Relaxed structures: amorphous W58Ni42

A learned potential made each cell by melting and quenching, and DFT then relaxed it at 0 K.

A cell of the glass, with its volume free (42 Ni and 58 W atoms), relaxed in r2SCAN:
100
Lattice="11.1369 0 0 0 11.1369 0 0 0 11.1369" pbc="T T T"
W 8.485 5.831 0.136
Ni 5.728 9.761 0.127
Ni 2.158 8.331 0.353
W 9.585 8.528 0.369
W 3.551 2.101 0.516
W 6.45 3.152 0.491
Ni 10.849 4.424 0.636
W 4.574 7.545 0.714
W 3.98 4.898 0.791
Ni 7.889 10.102 1.186
Ni 8.339 1.351 1.307
Ni 7.142 7.668 1.327
W 3.501 10.34 1.295
Ni 1.355 0.61 1.435
W 5.716 0.777 1.527
W 1.568 6.11 1.648
Ni 10.597 2.191 1.704
W 1.767 3.302 1.941
W 8.711 3.892 1.928
Ni 10.136 6.421 1.888
W 6.191 5.442 2.13
W 0.398 8.588 2.068
Ni 2.948 8.166 2.441
W 10.24 10.844 2.52
Ni 6.098 9.354 2.751
Ni 3.181 1.114 2.921
W 4.578 3.14 3.032
Ni 6.968 2.583 3.141
W 8.762 8.565 3.2
Ni 1.837 10.293 3.336
W 7.799 0.146 3.38
W 10.996 4.296 3.441
W 3.313 5.374 3.522
Ni 4.853 7.36 3.535
Ni 9.38 1.999 3.727
W 8.565 5.919 3.718
W 0.732 1.335 3.893
Ni 3.965 9.676 3.942
Ni 0.039 6.754 3.982
W 5.473 0.382 4.206
Ni 2.194 3.177 4.368
W 6.05 5.021 4.634
Ni 6.8 7.443 4.661
W 2.387 7.64 4.697
W 0.198 9.204 4.723
Ni 8.359 3.761 4.914
Ni 7.081 9.741 5.196
W 9.565 10.897 5.299
W 3.421 1.118 5.445
W 6.062 2.577 5.628
Ni 3.923 3.899 5.701
W 9.15 8.032 5.74
W 10.632 2.732 5.772
W 1.529 5.166 5.808
Ni 10.139 5.326 5.754
Ni 2.328 9.866 5.808
Ni 8.197 1.565 6.106
W 4.243 6.482 6.093
Ni 0.774 0.476 6.205
Ni 7.895 5.797 6.255
W 4.661 9.073 6.296
Ni 0.264 7.227 6.396
W 1.912 2.559 6.91
W 5.75 0.245 6.952
W 6.841 7.84 7.147
W 11.088 9.641 7.348
W 5.889 4.668 7.37
Ni 4.431 2.385 7.548
W 8.898 3.827 7.468
W 8.165 10.241 7.485
W 2.299 7.897 7.695
W 3.065 10.977 7.934
W 3.074 4.824 7.996
W 9.692 1.217 8.226
Ni 0.756 5.805 8.32
W 6.976 2.083 8.426
W 9.794 7.482 8.441
Ni 0.21 3.337 8.462
Ni 0.826 0.629 8.68
Ni 7.713 6.191 8.706
W 4.945 6.89 8.738
Ni 5.847 9.689 8.747
Ni 2.711 2.263 9.179
Ni 9.516 9.847 9.347
Ni 9.846 4.975 9.456
Ni 7.371 4.203 9.551
W 4.8 3.763 9.69
W 3.745 9.127 9.705
W 0.908 9.23 9.678
W 4.944 0.827 9.8
Ni 2.678 6.643 9.969
W 7.472 8.337 9.964
W 7.592 0.262 10.233
Ni 2.387 0.147 10.434
W 1.878 4.396 10.382
W 9.161 2.742 10.485
W 0.137 6.753 10.632
W 0.69 2.168 10.667
Ni 6.102 5.914 10.72
W 10.337 0.137 11.048

A cell of the glass, with its volume free (42 Ni and 58 W atoms), relaxed in r2SCAN:
100
Lattice="11.1453 0 0 0 11.1453 0 0 0 11.1453" pbc="T T T"
Ni 6.58 3.48 0.01
Ni 0.931 10.357 0.104
Ni 10.827 3.96 0.238
W 2.337 4.933 0.22
W 7.077 9.752 0.195
W 1.461 2.056 0.365
W 1.991 7.995 0.581
Ni 8.585 4.604 0.675
W 4.287 9.53 0.695
W 8.653 7.475 0.79
W 8.191 1.085 0.871
Ni 4.201 6.729 1.028
W 11.096 6.259 1.223
W 6.665 5.847 1.522
Ni 4.802 4.4 1.628
Ni 10.797 8.925 1.556
W 10.62 0.215 1.938
Ni 6.057 8.401 2.048
W 4.029 1.166 2.149
Ni 2.826 3.358 2.135
W 6.65 2.638 2.302
W 9.825 2.638 2.269
Ni 0.595 4.085 2.384
Ni 6.451 11.055 2.36
Ni 2.487 5.782 2.489
W 8.527 9.619 2.505
W 2.072 10.347 2.472
Ni 1.363 1.697 2.721
W 9.154 5.08 2.945
Ni 3.571 8.086 2.852
W 1.204 7.884 3.186
Ni 4.969 6.303 3.345
W 4.585 10.12 3.534
W 9.79 7.603 3.612
W 7.3 7.271 3.837
W 8.534 0.704 3.944
Ni 6.826 4.787 3.937
W 4.479 3.754 4.042
Ni 10.956 9.863 4.02
Ni 0.417 5.689 4.09
Ni 11.119 1.183 4.447
W 5.696 1.365 4.399
W 1.902 3.493 4.462
W 2.765 0.852 4.659
Ni 6.925 9.937 4.657
W 8.195 3.042 4.817
W 2.86 6.347 4.821
Ni 10.611 3.588 4.879
W 2.45 9.129 5.254
W 9.328 5.804 5.527
W 5.07 8.287 5.485
Ni 0.377 7.655 5.586
W 5.586 5.822 5.78
Ni 4.743 10.718 6.011
Ni 9.639 1.574 6.17
Ni 6.163 3.491 6.183
W 7.761 7.935 6.308
Ni 8.743 10.291 6.341
Ni 3.329 4.399 6.351
W 0.147 10.611 6.359
W 4.085 2.123 6.548
W 6.902 0.869 6.59
W 0.904 5.314 6.645
W 1.154 2.361 6.795
W 2.501 11.071 7.242
W 3.165 6.782 7.254
W 9.952 3.928 7.353
Ni 6.508 9.707 7.389
Ni 7.942 2.708 7.629
Ni 3.981 9.082 7.632
W 7.713 5.325 7.725
W 10.086 7.145 7.66
Ni 5.045 4.908 7.968
W 1.273 8.625 7.986
W 5.854 7.269 8.186
Ni 9.892 1.263 8.366
Ni 9.964 9.938 8.412
W 4.842 0.362 8.539
W 2.836 4.256 8.747
W 5.776 2.767 8.791
Ni 2.778 1.843 8.964
W 7.765 0.16 9.085
W 0.806 0.313 9.149
W 0.415 3.239 9.238
W 8.128 8.26 9.207
W 1.073 6.184 9.414
Ni 5.44 9.436 9.568
Ni 2.813 9.691 9.663
W 9.62 5.683 9.831
W 3.623 7.281 9.763
W 8.653 2.996 9.9
Ni 7.217 5.694 10.08
W 10.763 8.253 10.22
Ni 4.906 5.199 10.378
Ni 10.35 1.412 10.771
Ni 3.153 0.445 10.923
W 4.043 2.888 10.948
Ni 6.02 7.545 10.887
Ni 9.487 10.223 10.945
W 5.697 0.858 11.122

A cell of the glass, with its volume free (42 Ni and 58 W atoms), relaxed in r2SCAN:
100
Lattice="11.1279 0 0 0 11.1279 0 0 0 11.1279" pbc="T T T"
W 2.318 2.567 0.034
Ni 0.754 0.657 0.12
Ni 9.709 10.393 0.12
W 2.468 7.414 0.153
W 5.18 6.31 0.545
W 7.575 0.628 0.849
W 9.913 1.855 0.869
W 7.542 8.888 1.051
Ni 9.404 4.346 1.346
W 2.591 4.954 1.331
Ni 0.259 5.886 1.323
W 6.905 3.353 1.36
Ni 5.417 10.225 1.356
W 10.061 8.046 1.52
W 7.867 6.352 1.617
Ni 0.497 3.504 1.682
W 0.81 9.831 1.679
W 2.945 0.453 1.858
W 3.391 8.918 2.023
Ni 4.481 3.631 2.377
W 5.524 1.292 2.514
Ni 9.483 10.559 2.524
Ni 0.484 1.156 2.554
Ni 2.414 2.724 2.705
Ni 5.95 5.352 2.837
Ni 3.716 6.397 2.926
W 5.763 7.922 2.906
Ni 7.034 10.349 3.091
W 8.183 1.561 3.182
W 1.378 7.467 3.182
Ni 8.098 4.24 3.408
W 9.852 6.132 3.545
Ni 8.275 8.34 3.514
Ni 4.684 10.337 3.643
W 10.276 3.162 3.72
W 1.2 4.803 3.782
W 2.012 10.493 4.079
W 10.612 8.864 4.159
W 6.019 3.305 4.363
Ni 3.654 8.358 4.43
W 3.886 1.574 4.469
W 7.426 6.287 4.679
W 10.667 0.575 4.816
Ni 1.471 2.169 4.76
Ni 3.449 4.002 4.818
Ni 6.251 0.644 4.976
W 4.981 6.053 5.145
W 8.453 10.395 5.147
Ni 2.561 6.333 5.204
W 6.203 8.953 5.386
W 8.257 2.314 5.566
Ni 9.214 4.733 5.776
W 0.012 6.41 5.791
Ni 8.877 7.839 5.926
W 1.685 8.677 5.979
W 4.016 10.529 6.132
Ni 1.566 4.35 6.254
W 10.867 2.723 6.473
Ni 6.866 4.588 6.516
Ni 10.49 9.673 6.526
Ni 3.96 7.816 6.652
W 1.223 0.164 6.925
W 2.927 2.163 6.861
W 5.526 2.426 6.879
Ni 6.407 6.987 7.098
Ni 9.572 0.636 7.249
Ni 3.841 4.685 7.22
W 7.015 0.39 7.415
W 1.908 6.388 7.646
W 8.352 9.327 7.866
W 8.399 3.061 7.985
W 5.526 9.088 8.036
W 8.507 6.091 8.105
W 10.738 7.757 8.138
W 10.71 4.731 8.216
W 2.499 9.179 8.502
W 4.394 0.283 8.559
Ni 1.706 3.409 8.563
W 5.816 4.716 8.771
W 4.272 6.904 8.887
W 10.98 10.434 9.028
W 10.915 1.956 9.113
Ni 4.024 2.776 9.068
Ni 2.135 0.883 9.293
Ni 8.711 0.824 9.533
W 6.548 2.252 9.711
W 3.054 4.925 9.915
Ni 0.852 6.378 9.904
W 6.811 7.339 9.861
W 6.739 10.362 9.985
Ni 9.063 8.452 10.07
Ni 9.151 3.395 10.285
W 9.646 6.039 10.517
Ni 0.387 4.135 10.578
Ni 7.371 4.869 10.576
Ni 0.378 8.586 10.553
W 4.6 8.942 10.616
Ni 2.458 10.115 10.826
W 4.657 1.091 11.046
Ni 4.854 3.719 11.123

A cell of the glass, with its volume free (42 Ni and 58 W atoms), relaxed in r2SCAN:
100
Lattice="11.1399 0 0 0 11.1399 0 0 0 11.1399" pbc="T T T"
W 4.193 5.623 0.143
Ni 10.874 5.831 0.1
W 2.767 3.348 0.176
W 4.903 0.849 0.307
Ni 8.817 7.066 0.317
Ni 10.544 8.452 0.489
W 1.737 0.991 0.644
W 9.806 1.481 0.718
W 5.955 9.575 0.812
Ni 5.215 3.252 0.98
W 8.435 4.713 0.991
W 0.229 3.539 1.073
Ni 8.872 9.978 1.356
W 3.205 9.507 1.48
Ni 1.341 7.733 1.59
Ni 6.155 5.465 1.694
W 0.278 10.312 1.761
W 7.111 0.895 1.881
W 1.828 5.44 1.862
Ni 5.027 7.497 1.86
W 7.537 7.566 2.232
Ni 3.987 4.572 2.485
W 10.082 6.016 2.486
Ni 4.631 1.552 2.709
Ni 2.393 2.759 2.655
Ni 0.275 1.62 2.82
W 9.056 3.188 2.94
Ni 6.517 3.364 2.917
Ni 10.19 8.514 2.978
Ni 9.247 0.646 3.118
W 2.545 0.12 3.224
W 5.325 10.278 3.27
Ni 7.764 5.353 3.485
W 3.32 7.158 3.489
Ni 1.596 8.958 3.738
W 7.985 9.724 3.693
W 0.407 4.041 3.803
Ni 0.79 6.667 3.922
W 5.422 5.404 4.267
W 6.785 1.28 4.453
Ni 8.668 7.288 4.501
W 11.095 10.771 4.469
W 4.393 3.026 4.633
W 6.167 7.911 4.597
W 1.634 1.88 4.99
W 2.617 5.003 4.967
Ni 4.119 0.617 5.14
W 9.869 2.251 5.18
W 9.6 5.125 5.194
W 3.918 9.149 5.261
W 7.182 3.684 5.479
W 10.735 8.305 5.482
Ni 2.069 7.653 5.785
W 8.96 10.876 5.774
Ni 4.3 6.73 6.09
Ni 0.492 5.945 6.211
W 1.8 10.399 6.207
W 6.361 10.54 6.222
Ni 8.113 8.632 6.356
W 7.112 6.084 6.545
Ni 5.448 1.948 6.691
W 0.894 3.592 6.794
Ni 7.837 1.601 6.909
W 4.622 4.378 6.925
Ni 5.69 8.3 7.084
W 2.834 1.912 7.249
W 10.96 0.989 7.325
Ni 9.568 6.727 7.259
W 9.404 3.791 7.477
Ni 2.567 5.845 7.504
W 4.065 10.741 7.542
Ni 0.894 7.668 7.845
W 10.398 9.49 7.8
W 3.272 8.239 8.167
Ni 8.072 10.423 8.206
W 6.93 3.655 8.28
Ni 7.593 7.73 8.445
W 5.118 6.307 8.698
Ni 1.641 10.917 8.718
W 0.187 5.25 8.766
W 5.992 0.954 8.875
Ni 2.534 3.995 8.896
W 8.961 1.638 9.084
W 5.915 9.306 9.318
W 8.515 5.722 9.404
W 0.671 2.275 9.489
Ni 10.43 7.546 9.501
Ni 3.195 1.426 9.609
W 4.806 3.297 9.589
Ni 3.722 10.315 10.08
W 10.504 10.725 10.102
Ni 9.771 3.696 10.204
W 1.994 6.5 10.152
Ni 8.547 8.936 10.15
Ni 6.445 4.915 10.507
W 1.554 9.108 10.506
W 7.679 11.091 10.631
Ni 4.136 8.019 10.672
Ni 6.518 7.282 10.817
W 7.305 2.617 10.926

A cell of the glass, with its volume free (42 Ni and 58 W atoms), relaxed in r2SCAN:
100
Lattice="11.1439 0 0 0 11.1439 0 0 0 11.1439" pbc="T T T"
W 2.936 6.367 0.023
W 7.201 7.031 0.098
W 6.665 2.801 0.197
W 10.395 0.436 0.364
Ni 0.481 7.32 0.465
W 9.202 8.708 0.46
Ni 2.664 3.95 0.67
W 7.942 0.324 0.857
W 9.324 3.035 0.863
W 5.334 0.594 1.206
W 4.523 8.526 1.154
Ni 0.404 9.569 1.19
W 9.713 5.71 1.339
W 2.968 1.499 1.746
Ni 4.844 3.367 1.769
Ni 2.693 10.206 1.838
W 0.604 3.012 1.984
Ni 6.925 9.141 1.98
W 7.235 4.924 2.107
Ni 3.874 5.623 2.123
Ni 0.658 0.492 2.422
W 1.083 5.598 2.396
Ni 5.871 6.907 2.386
Ni 2.372 7.767 2.409
Ni 8.281 7.257 2.614
W 7.184 2.448 2.745
Ni 10.695 7.656 2.743
Ni 9.52 1.321 2.824
W 9.518 9.903 2.791
Ni 4.59 10.461 3.184
W 2.814 3.671 3.397
W 9.75 3.767 3.451
W 7.182 11.018 3.545
W 1.021 9.534 3.6
W 4.907 1.671 3.879
Ni 2.466 0.442 4.058
Ni 5.674 8.651 4.08
W 5.201 4.322 4.183
W 4.073 6.751 4.332
Ni 0.649 2.132 4.364
Ni 7.902 8.783 4.36
Ni 6.747 6.596 4.592
W 9.842 6.158 4.718
Ni 0.932 4.539 4.769
W 1.225 7.114 4.807
W 10.255 0.2 4.963
W 7.737 4.467 4.995
Ni 10.183 8.69 5.02
W 3.455 9.204 4.956
W 7.984 1.742 5.234
W 3.095 2.294 5.63
W 5.734 10.937 5.723
Ni 1.098 9.636 5.984
W 10.197 3.517 6.075
W 3.131 5.127 6.141
Ni 5.74 2.652 6.209
Ni 8.273 7.543 6.275
Ni 2.975 11.121 6.385
W 8.21 10.051 6.454
Ni 0.88 0.975 6.572
Ni 5.754 5.163 6.588
W 5.725 7.707 6.743
Ni 1.395 3.292 7.003
W 2.74 7.629 6.977
W 0.488 5.568 7.11
W 9.631 1.305 7.366
W 10.78 7.931 7.353
W 7.95 3.573 7.478
Ni 9.051 5.724 7.502
Ni 4.209 9.536 7.543
Ni 10.595 10.27 7.504
Ni 7.121 1.075 7.602
Ni 3.808 3.387 7.75
W 4.665 0.951 7.897
Ni 6.341 9.909 8.22
W 1.887 9.972 8.442
Ni 4.043 5.737 8.492
W 2.197 1.56 8.703
Ni 6.49 6.056 8.703
W 10.551 3.841 8.832
W 8.045 8.017 8.762
W 5.863 3.401 8.906
Ni 11.137 0.664 9.217
W 1.465 7.126 9.15
W 2.177 4.29 9.295
W 8.645 10.573 9.276
W 4.808 7.888 9.492
W 8.671 2.052 9.643
Ni 6.356 0.81 9.846
W 10.035 6.526 9.775
Ni 10.85 9.169 9.777
W 4.072 10.607 10.017
W 8.137 4.802 10.169
W 4.03 2.295 10.476
Ni 0.783 2.512 10.653
W 6.486 9.557 10.706
W 2.247 8.953 10.912
Ni 1.735 0.282 10.999
W 5.301 5.192 10.997
Ni 0.529 4.917 11.073

A cell of the glass, with its volume free (42 Ni and 58 W atoms), relaxed in r2SCAN:
100
Lattice="11.142 0 0 0 11.142 0 0 0 11.142" pbc="T T T"
W 9.257 1.733 0.16
Ni 0.621 2.13 0.524
Ni 8.503 5.963 0.464
Ni 9.15 10.211 0.645
W 3.561 0.868 0.708
W 11.109 6.65 0.743
Ni 3.685 3.27 0.842
Ni 3.369 5.716 0.934
W 5.892 7.227 0.914
W 2.785 7.995 1.213
W 7.919 3.712 1.32
Ni 5.588 4.724 1.302
Ni 1.265 4.309 1.428
Ni 5.667 0.324 1.542
Ni 7.055 9.61 1.526
W 8.827 7.852 1.837
W 0.153 9.06 1.803
Ni 10.687 0.474 1.991
Ni 2.085 10.548 2.065
W 7.935 1.01 2.194
W 4.621 9.374 2.337
W 2.029 1.947 2.571
Ni 7.395 5.835 2.609
W 5.385 2.463 2.738
W 10.385 2.739 2.739
W 9.928 5.26 2.656
W 1.578 6.441 2.979
Ni 4.504 6.74 2.952
Ni 9.038 10.04 3.015
W 3.478 4.407 3.08
W 6.753 8.108 3.548
W 3.956 0.248 3.751
Ni 1.049 4.113 3.885
Ni 5.913 4.68 3.884
W 10.494 7.767 3.873
W 8.101 3.464 3.977
W 2.278 8.843 4.029
W 0.121 10.639 4.131
W 6.637 10.734 4.155
Ni 9.03 1.04 4.509
Ni 4.665 8.67 4.832
Ni 0.505 1.897 4.908
W 3.085 2.326 4.937
W 8.411 6.48 4.903
Ni 3.427 6.463 5.091
W 6.099 2.037 5.209
W 10.16 4.515 5.338
Ni 9.041 9.74 5.272
Ni 5.897 6.526 5.473
W 1.05 6.448 5.668
W 4.581 4.25 5.806
W 2.238 11.019 5.933
Ni 7.005 8.735 6.026
Ni 1.828 4.095 6.144
Ni 7.201 4.535 6.139
W 0.134 8.957 6.149
W 5.103 10.561 6.343
Ni 8.381 2.401 6.467
W 10.395 0.359 6.704
W 7.669 0.05 6.816
W 2.663 8.556 6.815
Ni 10.762 2.801 6.865
Ni 10.002 6.495 6.891
Ni 4.301 1.57 7.131
W 4.985 7.885 7.318
W 1.821 1.895 7.613
W 2.866 5.983 7.697
W 7.496 6.754 7.659
W 9.101 8.821 7.749
Ni 5.451 5.398 7.841
Ni 3.496 3.681 7.94
W 6.08 3.024 8.033
W 8.985 4.187 8.045
W 0.492 4.758 8.228
W 0.644 7.503 8.4
Ni 6.575 9.39 8.442
W 0.873 10.255 8.496
W 3.654 10.633 8.569
Ni 5.934 0.595 8.792
Ni 8.024 2.04 9.088
W 10.831 1.939 9.2
W 9.09 10.921 9.246
W 9.59 6.428 9.428
Ni 5.83 7.096 9.523
Ni 4.099 2.121 9.619
W 3.46 7.746 9.684
Ni 2.02 1.008 9.884
W 7.149 4.825 9.93
W 1.952 3.544 10.106
W 4.483 4.787 10.07
Ni 10.165 8.803 10.097
Ni 1.704 5.961 10.277
W 7.755 8.379 10.429
Ni 1.164 8.401 10.577
W 5.241 9.529 10.721
Ni 7.193 0.111 10.782
Ni 2.684 10.048 10.783
W 6.1 2.449 10.993
W 10.342 4.222 10.976
W 0.261 10.867 10.967
